Relaxed surfaces of Sr5N3 (C2/m)

Miller indices refer to the conventional cell with roughly a = 34.1 Å, b = 3.8 Å, c = 9.5 Å, beta = 93.5°. A slab's termination, or an adsorbate's site, needn't be the most stable one. Unless it was free, the lattice is the bulk crystal's, which may come from another functional.

A (100) slab with H added as an adsorbate (HN12Sr20), relaxed in r2SCAN with the first 18 atoms held:
33
Lattice="7.6416 0 0 0 9.5742 0 0 0 25.3194" pbc="T T F"
Sr 0 0.592 6.639
Sr 3.821 0.592 6.639
Sr 1.91 4.085 7.628
Sr 5.731 4.085 7.628
N 1.91 9.063 7.768
N 5.731 9.063 7.768
N 0 2.605 8.351
N 3.821 2.605 8.351
Sr 0 7.391 8.678
Sr 3.821 7.391 8.678
Sr 1.91 1.217 9.434
Sr 5.731 1.217 9.434
N 1.91 5.665 9.627
N 5.731 5.665 9.627
Sr 0 4.341 10.582
Sr 3.821 4.341 10.582
Sr 1.91 6.736 12.237
Sr 5.731 6.736 12.237
N 0 5.392 13.24
N 3.821 5.408 13.241
Sr 3.821 0.3 13.333
Sr 0 0.363 13.459
Sr 1.993 3.723 14.121
Sr 5.649 3.723 14.121
N 1.898 8.528 14.468
N 5.744 8.528 14.468
N 3.821 1.983 15.065
N 0 2.045 15.247
Sr 0 7.008 15.209
Sr 3.821 7.022 15.21
H 0 2.797 15.96
Sr 2.007 0.799 16.236
Sr 5.635 0.799 16.236

A (100) slab with CH3 added as an adsorbate (CH3N12Sr20), relaxed in r2SCAN with the first 18 atoms held:
36
Lattice="7.6416 0 0 0 9.5742 0 0 0 25.3194" pbc="T T F"
Sr 0 0.592 6.639
Sr 3.821 0.592 6.639
Sr 1.91 4.085 7.628
Sr 5.731 4.085 7.628
N 1.91 9.063 7.768
N 5.731 9.063 7.768
N 0 2.605 8.351
N 3.821 2.605 8.351
Sr 0 7.391 8.678
Sr 3.821 7.391 8.678
Sr 1.91 1.217 9.434
Sr 5.731 1.217 9.434
N 1.91 5.665 9.627
N 5.731 5.665 9.627
Sr 0 4.341 10.582
Sr 3.821 4.341 10.582
Sr 1.91 6.736 12.237
Sr 5.731 6.736 12.237
N 7.641 5.388 13.242
Sr 3.821 0.317 13.317
N 3.821 5.396 13.254
Sr 0.001 0.37 13.454
Sr 2.003 3.735 14.124
Sr 5.641 3.735 14.124
N 1.9 8.528 14.448
N 5.742 8.528 14.45
N 3.823 1.982 15.077
Sr 0 7.014 15.204
Sr 3.821 7.036 15.206
N 0.003 2.016 15.275
H 0 4.054 16.037
Sr 2.013 0.781 16.231
Sr 5.632 0.781 16.232
C 7.64 2.956 16.338
H 0.867 2.939 17.06
H 6.765 2.938 17.052

A (100) slab with CH3 added as an adsorbate (CH3N12Sr20), relaxed in r2SCAN with the first 18 atoms held:
36
Lattice="7.6416 0 0 0 9.5742 0 0 0 25.3194" pbc="T T F"
Sr 0 0.592 6.639
Sr 3.821 0.592 6.639
Sr 1.91 4.085 7.628
Sr 5.731 4.085 7.628
N 1.91 9.063 7.768
N 5.731 9.063 7.768
N 0 2.605 8.351
N 3.821 2.605 8.351
Sr 0 7.391 8.678
Sr 3.821 7.391 8.678
Sr 1.91 1.217 9.434
Sr 5.731 1.217 9.434
N 1.91 5.665 9.627
N 5.731 5.665 9.627
Sr 0 4.341 10.582
Sr 3.821 4.341 10.582
Sr 1.91 6.736 12.237
Sr 5.731 6.736 12.237
N 3.832 5.392 13.133
N 7.63 5.392 13.133
Sr 3.836 0.259 13.404
Sr 7.626 0.259 13.404
Sr 5.732 3.655 14.067
Sr 1.911 3.816 14.364
N 1.911 8.496 14.404
N 5.731 8.474 14.531
N 3.833 2.009 15.06
N 7.63 2.009 15.06
Sr 0.082 6.912 15.194
Sr 3.739 6.912 15.194
Sr 1.91 0.909 16.131
Sr 5.731 0.913 16.174
C 1.909 5.422 16.77
H 1.043 4.852 17.155
H 2.772 4.853 17.163
H 1.906 6.352 17.38
